Relaxed structures from a DFT study of AlMe2Cl adsorbed on fluorinated rutile SnO2(110), with 4.7 terminal F and 4.7 bridging F per nm²

They can include metastable forms and reference structures, such as a clean host or a free molecule. Learned potentials proposed many of the starting structures, and made any amorphous part.

A slab (AlC2ClF24H6O84Sn48), relaxed in r2SCAN+rVV10 with the first 78 atoms held:
166
Lattice="11.7086 0 0 4.0184 10.9974 0 0 0 35" pbc="T T F"
F 2.622 1.834 5.001
F 5.241 3.667 5.001
F 7.865 5.499 5.001
F 10.487 7.33 5.001
F 13.108 9.16 5.001
F 4.019 10.996 5
F 7.162 0.92 5.77
F 9.783 2.751 5.77
F 12.404 4.586 5.769
F 3.317 6.419 5.77
F 5.939 8.251 5.77
F 8.559 10.085 5.769
Sn 11.705 0.003 6.897
Sn 2.618 1.837 6.897
Sn 5.239 3.67 6.898
Sn 7.86 5.502 6.898
Sn 10.481 7.336 6.897
Sn 13.102 9.168 6.897
O 9.626 0.186 7.003
O 4.697 1.655 7.011
O 12.247 2.019 7.004
O 7.318 3.487 7.01
O 3.159 3.853 7.006
O 9.939 5.321 7.011
O 5.781 5.686 7.006
O 12.559 7.154 7.012
O 8.402 7.519 7.005
O 3.473 8.987 7.01
O 11.023 9.352 7.005
O 6.094 10.82 7.011
Sn 5.851 0.004 7.1
Sn 8.472 1.837 7.101
Sn 11.093 3.67 7.098
Sn 13.714 5.503 7.1
Sn 4.627 7.336 7.1
Sn 7.248 9.169 7.099
O 7.161 0.921 8.353
O 9.782 2.755 8.352
O 12.402 4.587 8.352
O 3.316 6.42 8.352
O 5.937 8.254 8.352
O 8.558 10.087 8.352
O 11.704 0.006 8.982
O 2.617 1.838 8.983
O 5.239 3.671 8.984
O 7.86 5.503 8.984
O 10.481 7.336 8.983
O 13.102 9.17 8.983
Sn 1.308 0.92 10.277
Sn 3.929 2.753 10.277
Sn 6.55 4.586 10.278
Sn 9.171 6.419 10.278
Sn 11.792 8.252 10.277
Sn 14.413 10.085 10.277
O 9.217 0.771 10.363
Sn 7.162 0.921 10.416
O 5.106 1.071 10.364
O 11.839 2.604 10.364
Sn 9.783 2.753 10.415
O 7.727 2.903 10.363
O 2.751 4.437 10.364
Sn 12.404 4.586 10.414
O 10.348 4.736 10.364
O 5.373 6.27 10.362
Sn 3.317 6.42 10.415
O 12.969 6.569 10.362
O 7.994 8.103 10.363
Sn 5.938 8.252 10.415
O 3.882 8.402 10.363
O 10.614 9.936 10.362
Sn 8.559 10.085 10.415
O 6.503 10.235 10.362
O 11.706 0.004 11.594
O 2.618 1.837 11.595
O 5.239 3.671 11.595
O 7.86 5.504 11.595
O 10.482 7.336 11.595
O 13.102 9.169 11.594
O 7.156 0.912 12.459
O 9.785 2.75 12.451
O 12.414 4.59 12.458
O 3.317 6.419 12.462
O 5.939 8.252 12.461
O 8.56 10.082 12.462
Sn 11.707 0.003 13.628
Sn 2.619 1.836 13.629
Sn 5.242 3.67 13.636
Sn 7.859 5.5 13.633
Sn 10.483 7.334 13.628
Sn 13.104 9.167 13.63
O 9.65 0.154 13.698
O 4.675 1.688 13.706
O 12.271 1.987 13.697
O 7.298 3.516 13.685
Sn 11.099 3.673 13.748
O 3.186 3.818 13.712
O 9.917 5.351 13.695
O 5.805 5.651 13.701
O 12.539 7.185 13.701
O 8.427 7.481 13.713
O 3.45 9.02 13.702
O 11.047 9.317 13.706
O 6.071 10.852 13.7
Sn 5.849 0.001 13.78
Sn 8.468 1.832 13.751
Sn 2.01 5.504 13.781
Sn 4.629 7.335 13.775
Sn 7.249 9.167 13.777
O 9.78 2.759 15.045
O 7.17 0.928 15.081
O 12.392 4.581 15.079
O 3.318 6.42 15.083
O 5.936 8.252 15.079
O 8.556 10.092 15.081
O 11.704 0.011 15.704
O 2.609 1.839 15.705
O 5.267 3.661 15.715
O 7.864 5.471 15.711
O 10.498 7.315 15.702
O 13.102 9.175 15.707
Sn 3.93 2.751 16.943
Sn 9.168 6.423 16.935
Sn 14.422 10.078 16.949
Sn 1.31 0.913 16.955
Sn 6.553 4.585 16.997
O 8.019 8.074 17.045
Sn 11.796 8.248 16.955
O 9.263 0.757 17.076
O 5.094 1.103 17.084
O 11.836 2.56 17.101
Sn 9.784 2.751 17.084
O 7.728 2.932 17.119
O 2.768 4.4 17.055
O 10.312 4.744 17.111
O 5.399 6.234 17.071
O 12.945 6.597 17.074
O 3.862 8.43 17.065
O 10.64 9.897 17.053
O 6.482 10.267 17.067
Sn 7.165 0.907 17.157
Sn 12.409 4.586 17.154
Sn 3.322 6.415 17.164
Sn 5.942 8.249 17.161
Sn 8.559 10.083 17.161
F 11.702 0.005 18.298
F 2.61 1.842 18.286
F 5.205 3.67 18.289
F 7.882 5.542 18.291
F 10.482 7.323 18.285
F 13.105 9.181 18.289
F 7.278 0.854 19.061
F 9.774 2.704 19.12
F 12.374 4.542 19.062
F 3.301 6.408 19.064
F 5.946 8.259 19.061
F 8.582 10.077 19.062
Cl 7.202 3.712 20.642
Al 9.216 3.036 20.825
H 10.322 5.294 20.796
H 8.729 0.586 21.193
H 11.464 4.093 21.465
C 10.435 4.451 21.483
H 10.445 0.934 21.625
C 9.409 1.263 21.709
H 10.138 4.744 22.49
H 9.127 1.377 22.755

A slab (AlC2ClF24H6O84Sn48), relaxed in r2SCAN+rVV10 with the first 78 atoms held:
166
Lattice="11.7086 0 0 4.0184 10.9974 0 0 0 35" pbc="T T F"
F 2.622 1.834 5.001
F 5.241 3.667 5.001
F 7.865 5.499 5.001
F 10.487 7.33 5.001
F 13.108 9.16 5.001
F 4.019 10.996 5
F 7.162 0.92 5.77
F 9.783 2.751 5.77
F 12.404 4.586 5.769
F 3.317 6.419 5.77
F 5.939 8.251 5.77
F 8.559 10.085 5.769
Sn 11.705 0.003 6.897
Sn 2.618 1.837 6.897
Sn 5.239 3.67 6.898
Sn 7.86 5.502 6.898
Sn 10.481 7.336 6.897
Sn 13.102 9.168 6.897
O 9.626 0.186 7.003
O 4.697 1.655 7.011
O 12.247 2.019 7.004
O 7.318 3.487 7.01
O 3.159 3.853 7.006
O 9.939 5.321 7.011
O 5.781 5.686 7.006
O 12.559 7.154 7.012
O 8.402 7.519 7.005
O 3.473 8.987 7.01
O 11.023 9.352 7.005
O 6.094 10.82 7.011
Sn 5.851 0.004 7.1
Sn 8.472 1.837 7.101
Sn 11.093 3.67 7.098
Sn 13.714 5.503 7.1
Sn 4.627 7.336 7.1
Sn 7.248 9.169 7.099
O 7.161 0.921 8.353
O 9.782 2.755 8.352
O 12.402 4.587 8.352
O 3.316 6.42 8.352
O 5.937 8.254 8.352
O 8.558 10.087 8.352
O 11.704 0.006 8.982
O 2.617 1.838 8.983
O 5.239 3.671 8.984
O 7.86 5.503 8.984
O 10.481 7.336 8.983
O 13.102 9.17 8.983
Sn 1.308 0.92 10.277
Sn 3.929 2.753 10.277
Sn 6.55 4.586 10.278
Sn 9.171 6.419 10.278
Sn 11.792 8.252 10.277
Sn 14.413 10.085 10.277
O 9.217 0.771 10.363
Sn 7.162 0.921 10.416
O 5.106 1.071 10.364
O 11.839 2.604 10.364
Sn 9.783 2.753 10.415
O 7.727 2.903 10.363
O 2.751 4.437 10.364
Sn 12.404 4.586 10.414
O 10.348 4.736 10.364
O 5.373 6.27 10.362
Sn 3.317 6.42 10.415
O 12.969 6.569 10.362
O 7.994 8.103 10.363
Sn 5.938 8.252 10.415
O 3.882 8.402 10.363
O 10.614 9.936 10.362
Sn 8.559 10.085 10.415
O 6.503 10.235 10.362
O 11.706 0.004 11.594
O 2.618 1.837 11.595
O 5.239 3.671 11.595
O 7.86 5.504 11.595
O 10.482 7.336 11.595
O 13.102 9.169 11.594
O 7.152 0.917 12.458
O 9.783 2.756 12.45
O 12.412 4.594 12.459
O 3.317 6.42 12.463
O 5.938 8.252 12.461
O 8.557 10.085 12.462
Sn 11.703 0.004 13.632
Sn 2.617 1.838 13.629
Sn 5.239 3.671 13.631
Sn 7.86 5.504 13.629
Sn 10.482 7.337 13.63
Sn 13.104 9.171 13.635
O 9.647 0.157 13.689
O 4.673 1.688 13.706
Sn 8.467 1.834 13.745
O 12.269 1.988 13.697
O 7.296 3.52 13.696
Sn 11.1 3.675 13.75
O 3.183 3.82 13.705
O 9.917 5.353 13.698
O 5.805 5.652 13.705
O 12.538 7.189 13.71
O 8.426 7.484 13.705
O 3.449 9.02 13.702
O 11.047 9.319 13.706
O 6.069 10.854 13.71
Sn 5.847 0.002 13.778
Sn 13.718 5.506 13.781
Sn 4.627 7.337 13.776
Sn 7.247 9.168 13.777
O 9.782 2.752 15.042
O 7.172 0.927 15.077
O 12.397 4.58 15.082
O 3.317 6.42 15.085
O 5.937 8.251 15.081
O 8.561 10.083 15.081
O 11.683 0.016 15.709
O 2.606 1.852 15.705
O 5.25 3.663 15.709
O 7.867 5.492 15.707
O 10.487 7.326 15.707
O 13.102 9.192 15.715
Sn 1.308 0.915 16.942
Sn 3.927 2.755 16.954
Sn 6.548 4.593 16.956
Sn 9.167 6.424 16.951
Sn 11.794 8.254 16.953
Sn 14.415 10.087 16.985
O 9.251 0.764 17.118
Sn 7.154 0.921 17.147
O 5.082 1.105 17.059
O 11.836 2.566 17.096
Sn 9.783 2.756 17.079
O 7.729 2.946 17.1
O 2.77 4.403 17.075
O 10.311 4.75 17.091
O 5.395 6.238 17.067
O 12.943 6.597 17.07
O 8.017 8.07 17.064
O 3.858 8.436 17.074
O 10.64 9.908 17.074
O 6.482 10.267 17.053
Sn 12.406 4.588 17.158
Sn 3.317 6.423 17.166
Sn 5.937 8.255 17.162
Sn 8.557 10.084 17.162
F 0.025 0.007 18.293
F 2.606 1.839 18.287
F 5.25 3.662 18.295
F 7.866 5.5 18.301
F 10.481 7.325 18.29
F 13.093 9.163 18.298
F 7.158 0.99 19.055
F 9.801 2.813 19.112
F 12.348 4.549 19.066
F 3.307 6.403 19.067
F 5.95 8.249 19.063
F 8.564 10.101 19.063
H 7.031 2.59 20.73
Cl 9.76 0.235 20.836
Al 9.515 2.347 20.844
H 7.786 4.205 21.008
C 7.77 3.155 21.304
H 11.949 2.869 21.371
H 10.937 4.327 21.659
C 11.026 3.253 21.806
H 7.564 3.079 22.371
H 10.934 2.98 22.857

A slab (AlC2ClF24H6O84Sn48), relaxed in r2SCAN+rVV10 with the first 78 atoms held:
166
Lattice="11.7086 0 0 4.0184 10.9974 0 0 0 35" pbc="T T F"
F 2.622 1.834 5.001
F 5.241 3.667 5.001
F 7.865 5.499 5.001
F 10.487 7.33 5.001
F 13.108 9.16 5.001
F 4.019 10.996 5
F 7.162 0.92 5.77
F 9.783 2.751 5.77
F 12.404 4.586 5.769
F 3.317 6.419 5.77
F 5.939 8.251 5.77
F 8.559 10.085 5.769
Sn 11.705 0.003 6.897
Sn 2.618 1.837 6.897
Sn 5.239 3.67 6.898
Sn 7.86 5.502 6.898
Sn 10.481 7.336 6.897
Sn 13.102 9.168 6.897
O 9.626 0.186 7.003
O 4.697 1.655 7.011
O 12.247 2.019 7.004
O 7.318 3.487 7.01
O 3.159 3.853 7.006
O 9.939 5.321 7.011
O 5.781 5.686 7.006
O 12.559 7.154 7.012
O 8.402 7.519 7.005
O 3.473 8.987 7.01
O 11.023 9.352 7.005
O 6.094 10.82 7.011
Sn 5.851 0.004 7.1
Sn 8.472 1.837 7.101
Sn 11.093 3.67 7.098
Sn 13.714 5.503 7.1
Sn 4.627 7.336 7.1
Sn 7.248 9.169 7.099
O 7.161 0.921 8.353
O 9.782 2.755 8.352
O 12.402 4.587 8.352
O 3.316 6.42 8.352
O 5.937 8.254 8.352
O 8.558 10.087 8.352
O 11.704 0.006 8.982
O 2.617 1.838 8.983
O 5.239 3.671 8.984
O 7.86 5.503 8.984
O 10.481 7.336 8.983
O 13.102 9.17 8.983
Sn 1.308 0.92 10.277
Sn 3.929 2.753 10.277
Sn 6.55 4.586 10.278
Sn 9.171 6.419 10.278
Sn 11.792 8.252 10.277
Sn 14.413 10.085 10.277
O 9.217 0.771 10.363
Sn 7.162 0.921 10.416
O 5.106 1.071 10.364
O 11.839 2.604 10.364
Sn 9.783 2.753 10.415
O 7.727 2.903 10.363
O 2.751 4.437 10.364
Sn 12.404 4.586 10.414
O 10.348 4.736 10.364
O 5.373 6.27 10.362
Sn 3.317 6.42 10.415
O 12.969 6.569 10.362
O 7.994 8.103 10.363
Sn 5.938 8.252 10.415
O 3.882 8.402 10.363
O 10.614 9.936 10.362
Sn 8.559 10.085 10.415
O 6.503 10.235 10.362
O 11.706 0.004 11.594
O 2.618 1.837 11.595
O 5.239 3.671 11.595
O 7.86 5.504 11.595
O 10.482 7.336 11.595
O 13.102 9.169 11.594
O 7.164 0.921 12.451
O 9.791 2.759 12.459
O 12.404 4.588 12.463
O 3.316 6.42 12.461
O 5.936 8.251 12.462
O 8.551 10.078 12.457
Sn 11.706 0.005 13.63
Sn 2.619 1.839 13.635
Sn 5.237 3.669 13.632
Sn 7.86 5.503 13.63
Sn 10.482 7.336 13.631
Sn 13.103 9.169 13.629
Sn 5.846 0.001 13.745
O 9.649 0.156 13.697
O 4.675 1.685 13.69
O 12.272 1.987 13.709
O 7.295 3.519 13.697
O 3.183 3.819 13.702
O 9.916 5.354 13.705
O 5.804 5.65 13.71
O 12.536 7.188 13.705
O 8.425 7.486 13.706
O 3.449 9.021 13.705
O 11.046 9.32 13.696
O 6.072 10.853 13.706
Sn 8.479 1.842 13.751
Sn 11.097 3.673 13.781
Sn 13.715 5.503 13.776
Sn 4.625 7.335 13.777
Sn 7.244 9.166 13.778
O 7.159 0.922 15.043
O 9.774 2.75 15.082
O 12.404 4.588 15.085
O 3.314 6.42 15.081
O 5.935 8.256 15.081
O 8.568 10.093 15.077
O 11.697 0.014 15.707
O 2.639 1.83 15.715
O 5.242 3.646 15.71
O 7.869 5.488 15.705
O 10.477 7.349 15.709
O 13.093 9.181 15.707
Sn 6.544 4.591 16.942
Sn 1.308 0.923 16.952
Sn 3.929 2.756 16.985
Sn 9.171 6.419 16.954
Sn 11.797 8.249 16.956
Sn 14.415 10.082 16.95
O 9.217 0.732 17.091
Sn 7.163 0.921 17.079
O 5.109 1.105 17.118
O 11.855 2.571 17.07
O 7.689 2.915 17.096
O 2.774 4.404 17.074
O 10.321 4.766 17.075
O 5.395 6.241 17.054
O 12.946 6.602 17.067
O 8.017 8.069 17.059
O 3.858 8.436 17.063
O 10.655 9.924 17.1
Sn 8.555 10.08 17.147
O 6.485 10.269 17.073
Sn 9.784 2.756 17.159
Sn 12.406 4.587 17.166
Sn 3.317 6.419 17.162
Sn 5.935 8.252 17.161
F 11.694 0.009 18.289
F 2.608 1.831 18.298
F 5.25 3.697 18.293
F 7.857 5.492 18.287
F 10.477 7.35 18.295
F 13.101 9.176 18.301
F 7.221 0.92 19.113
F 9.728 2.715 19.066
F 12.383 4.585 19.067
F 3.316 6.434 19.063
F 5.952 8.254 19.063
F 8.62 10.06 19.055
H 10.086 9.392 20.721
Al 6.684 0.812 20.844
Cl 4.784 1.767 20.835
H 11.859 9.549 21.02
C 10.862 9.893 21.304
H 8.008 2.92 21.372
H 9.031 1.47 21.66
C 8.052 1.921 21.807
H 10.707 9.724 22.369
H 7.763 1.927 22.857

A slab (AlC2ClF24H6O84Sn48), relaxed in r2SCAN+rVV10 with the first 78 atoms held:
166
Lattice="11.7086 0 0 4.0184 10.9974 0 0 0 35" pbc="T T F"
F 2.622 1.834 5.001
F 5.241 3.667 5.001
F 7.865 5.499 5.001
F 10.487 7.33 5.001
F 13.108 9.16 5.001
F 4.019 10.996 5
F 7.162 0.92 5.77
F 9.783 2.751 5.77
F 12.404 4.586 5.769
F 3.317 6.419 5.77
F 5.939 8.251 5.77
F 8.559 10.085 5.769
Sn 11.705 0.003 6.897
Sn 2.618 1.837 6.897
Sn 5.239 3.67 6.898
Sn 7.86 5.502 6.898
Sn 10.481 7.336 6.897
Sn 13.102 9.168 6.897
O 9.626 0.186 7.003
O 4.697 1.655 7.011
O 12.247 2.019 7.004
O 7.318 3.487 7.01
O 3.159 3.853 7.006
O 9.939 5.321 7.011
O 5.781 5.686 7.006
O 12.559 7.154 7.012
O 8.402 7.519 7.005
O 3.473 8.987 7.01
O 11.023 9.352 7.005
O 6.094 10.82 7.011
Sn 5.851 0.004 7.1
Sn 8.472 1.837 7.101
Sn 11.093 3.67 7.098
Sn 13.714 5.503 7.1
Sn 4.627 7.336 7.1
Sn 7.248 9.169 7.099
O 7.161 0.921 8.353
O 9.782 2.755 8.352
O 12.402 4.587 8.352
O 3.316 6.42 8.352
O 5.937 8.254 8.352
O 8.558 10.087 8.352
O 11.704 0.006 8.982
O 2.617 1.838 8.983
O 5.239 3.671 8.984
O 7.86 5.503 8.984
O 10.481 7.336 8.983
O 13.102 9.17 8.983
Sn 1.308 0.92 10.277
Sn 3.929 2.753 10.277
Sn 6.55 4.586 10.278
Sn 9.171 6.419 10.278
Sn 11.792 8.252 10.277
Sn 14.413 10.085 10.277
O 9.217 0.771 10.363
Sn 7.162 0.921 10.416
O 5.106 1.071 10.364
O 11.839 2.604 10.364
Sn 9.783 2.753 10.415
O 7.727 2.903 10.363
O 2.751 4.437 10.364
Sn 12.404 4.586 10.414
O 10.348 4.736 10.364
O 5.373 6.27 10.362
Sn 3.317 6.42 10.415
O 12.969 6.569 10.362
O 7.994 8.103 10.363
Sn 5.938 8.252 10.415
O 3.882 8.402 10.363
O 10.614 9.936 10.362
Sn 8.559 10.085 10.415
O 6.503 10.235 10.362
O 11.706 0.004 11.594
O 2.618 1.837 11.595
O 5.239 3.671 11.595
O 7.86 5.504 11.595
O 10.482 7.336 11.595
O 13.102 9.169 11.594
O 3.314 6.421 12.45
O 7.162 0.921 12.462
O 9.783 2.753 12.463
O 12.395 4.582 12.458
O 5.945 8.26 12.457
O 8.56 10.088 12.462
Sn 11.705 0.005 13.631
Sn 2.618 1.838 13.629
Sn 5.24 3.672 13.632
Sn 7.858 5.503 13.635
Sn 10.48 7.336 13.63
Sn 13.102 9.17 13.629
O 9.65 0.153 13.704
O 4.673 1.691 13.71
O 12.27 1.987 13.705
O 7.295 3.522 13.703
O 3.183 3.822 13.697
O 9.914 5.354 13.71
Sn 13.707 5.499 13.749
O 5.803 5.656 13.69
O 12.538 7.186 13.698
Sn 4.632 7.34 13.744
O 8.424 7.485 13.706
O 3.45 9.019 13.695
O 11.047 9.317 13.705
O 6.071 10.853 13.706
Sn 5.852 0.006 13.777
Sn 8.472 1.838 13.777
Sn 11.09 3.668 13.781
Sn 7.252 9.172 13.778
O 3.319 6.42 15.042
O 7.163 0.922 15.081
O 9.782 2.754 15.086
O 12.412 4.591 15.081
O 5.928 8.245 15.076
O 8.561 10.083 15.081
O 2.609 1.854 15.705
O 5.236 3.695 15.71
O 7.839 5.512 15.716
O 10.489 7.328 15.707
O 13.112 9.159 15.706
O 4.019 10.99 15.709
Sn 3.933 2.751 16.944
Sn 11.789 8.258 16.95
Sn 1.307 0.923 16.954
Sn 6.548 4.586 16.985
Sn 9.169 6.419 16.953
Sn 14.408 10.09 16.956
O 9.24 0.74 17.067
O 5.083 1.101 17.055
O 11.865 2.575 17.075
O 7.703 2.938 17.074
O 2.789 4.427 17.096
O 10.331 4.771 17.071
O 5.368 6.237 17.118
Sn 3.314 6.42 17.078
O 12.969 6.609 17.09
O 8.011 8.07 17.073
Sn 5.941 8.259 17.146
O 3.842 8.415 17.1
O 10.638 9.903 17.063
O 6.479 10.27 17.059
Sn 7.16 0.923 17.162
Sn 9.78 2.755 17.166
Sn 12.401 4.585 17.158
Sn 8.561 10.087 17.161
F 2.62 1.849 18.287
F 5.227 3.647 18.294
F 7.868 5.511 18.298
F 10.492 7.333 18.29
F 13.103 9.163 18.3
F 4.019 10.989 18.295
F 7.162 0.908 19.063
F 9.802 2.757 19.067
F 12.458 4.628 19.066
F 3.249 6.422 19.111
F 5.878 8.278 19.054
F 8.543 10.085 19.063
H 4.389 8.98 20.68
Al 3.776 6.562 20.842
Cl 5.67 5.596 20.857
H 14.323 8.819 20.969
C 3.611 8.486 21.267
H 2.441 4.471 21.414
H 13.127 5.932 21.648
C 2.394 5.481 21.82
H 3.756 8.675 22.33
H 2.67 5.505 22.873

A slab (AlC2ClF24H6O84Sn48), relaxed in r2SCAN+rVV10 with the first 78 atoms held:
166
Lattice="11.7086 0 0 4.0184 10.9974 0 0 0 35" pbc="T T F"
F 2.622 1.834 5.001
F 5.241 3.667 5.001
F 7.865 5.499 5.001
F 10.487 7.33 5.001
F 13.108 9.16 5.001
F 4.019 10.996 5
F 7.162 0.92 5.77
F 9.783 2.751 5.77
F 12.404 4.586 5.769
F 3.317 6.419 5.77
F 5.939 8.251 5.77
F 8.559 10.085 5.769
Sn 11.705 0.003 6.897
Sn 2.618 1.837 6.897
Sn 5.239 3.67 6.898
Sn 7.86 5.502 6.898
Sn 10.481 7.336 6.897
Sn 13.102 9.168 6.897
O 9.626 0.186 7.003
O 4.697 1.655 7.011
O 12.247 2.019 7.004
O 7.318 3.487 7.01
O 3.159 3.853 7.006
O 9.939 5.321 7.011
O 5.781 5.686 7.006
O 12.559 7.154 7.012
O 8.402 7.519 7.005
O 3.473 8.987 7.01
O 11.023 9.352 7.005
O 6.094 10.82 7.011
Sn 5.851 0.004 7.1
Sn 8.472 1.837 7.101
Sn 11.093 3.67 7.098
Sn 13.714 5.503 7.1
Sn 4.627 7.336 7.1
Sn 7.248 9.169 7.099
O 7.161 0.921 8.353
O 9.782 2.755 8.352
O 12.402 4.587 8.352
O 3.316 6.42 8.352
O 5.937 8.254 8.352
O 8.558 10.087 8.352
O 11.704 0.006 8.982
O 2.617 1.838 8.983
O 5.239 3.671 8.984
O 7.86 5.503 8.984
O 10.481 7.336 8.983
O 13.102 9.17 8.983
Sn 1.308 0.92 10.277
Sn 3.929 2.753 10.277
Sn 6.55 4.586 10.278
Sn 9.171 6.419 10.278
Sn 11.792 8.252 10.277
Sn 14.413 10.085 10.277
O 9.217 0.771 10.363
Sn 7.162 0.921 10.416
O 5.106 1.071 10.364
O 11.839 2.604 10.364
Sn 9.783 2.753 10.415
O 7.727 2.903 10.363
O 2.751 4.437 10.364
Sn 12.404 4.586 10.414
O 10.348 4.736 10.364
O 5.373 6.27 10.362
Sn 3.317 6.42 10.415
O 12.969 6.569 10.362
O 7.994 8.103 10.363
Sn 5.938 8.252 10.415
O 3.882 8.402 10.363
O 10.614 9.936 10.362
Sn 8.559 10.085 10.415
O 6.503 10.235 10.362
O 11.706 0.004 11.594
O 2.618 1.837 11.595
O 5.239 3.671 11.595
O 7.86 5.504 11.595
O 10.482 7.336 11.595
O 13.102 9.169 11.594
O 7.146 0.909 12.45
O 9.798 2.765 12.449
O 12.421 4.596 12.469
O 3.32 6.417 12.475
O 5.94 8.248 12.475
O 8.544 10.072 12.47
Sn 11.706 0.003 13.633
Sn 2.617 1.835 13.636
Sn 5.237 3.667 13.627
Sn 7.863 5.503 13.627
Sn 10.484 7.336 13.636
Sn 13.104 9.167 13.633
O 9.647 0.158 13.71
O 4.674 1.682 13.722
Sn 8.472 1.836 13.696
O 12.269 1.988 13.728
O 7.298 3.516 13.711
O 3.184 3.816 13.744
O 9.921 5.351 13.723
O 12.539 7.188 13.74
O 8.429 7.483 13.745
O 3.448 9.022 13.743
O 11.046 9.32 13.728
O 6.069 10.851 13.741
Sn 11.112 3.682 13.753
Sn 2.012 5.506 13.799
O 5.809 5.645 13.753
Sn 4.628 7.334 13.788
Sn 7.244 9.164 13.8
Sn 9.852 10.988 13.755
O 7.176 0.934 15.048
O 9.767 2.744 15.045
O 12.39 4.579 15.124
O 3.316 6.421 15.115
O 5.936 8.253 15.115
O 8.572 10.096 15.125
O 11.674 0.039 15.74
O 2.619 1.826 15.742
O 5.267 3.614 15.731
O 7.9 5.457 15.73
O 10.492 7.333 15.741
O 13.081 9.209 15.741
Sn 6.539 4.599 16.939
Sn 1.311 0.907 16.988
Sn 3.923 2.752 16.984
Sn 9.796 2.753 17.047
Sn 9.174 6.423 16.978
Sn 11.803 8.246 16.99
Sn 14.426 10.067 16.982
Sn 7.156 0.912 17.053
O 2.773 4.399 17.124
O 5.396 6.235 17.092
O 12.951 6.596 17.139
O 8.022 8.067 17.12
O 3.865 8.426 17.126
O 6.484 10.259 17.139
O 9.226 0.759 17.247
O 5.124 1.113 17.199
O 11.827 2.557 17.187
Sn 12.412 4.588 17.207
O 10.3 4.733 17.194
Sn 3.322 6.415 17.194
Sn 5.94 8.245 17.194
O 10.665 9.932 17.192
Sn 8.555 10.077 17.208
O 7.719 2.919 17.256
F 2.619 1.834 18.343
F 5.264 3.674 18.348
F 7.848 5.481 18.348
F 10.481 7.33 18.343
F 11.691 0.004 18.353
F 13.109 9.182 18.354
F 12.342 4.545 19.125
F 3.352 6.375 19.108
F 5.972 8.198 19.108
F 8.618 10.113 19.126
F 7.323 1.066 19.313
F 9.621 2.647 19.297
H 7.433 3.578 19.78
Al 8.438 1.914 20.264
H 6.257 4.174 20.818
C 7.253 3.727 20.864
H 8.327 5.579 20.989
H 7.041 2.8 21.439
H 9.3 4.207 21.507
C 8.293 4.63 21.519
Cl 9.12 0.998 21.973
H 8.022 4.816 22.556
